Relaxed crystal structures

InNbO4 (P2/c), relaxed in r2SCAN:
{"group": "P2/c", "cell": {"a": 4.856, "b": 5.799, "c": 5.155, "beta": 91.01}, "sites": [["In", "2e", 0, 0.1809, 0.25], ["Nb", "2f", 0.5, 0.678, 0.25], ["O", "4g", 0.2405, 0.1188, 0.5984], ["O", "4g", 0.2849, 0.3973, 0.0616]]}
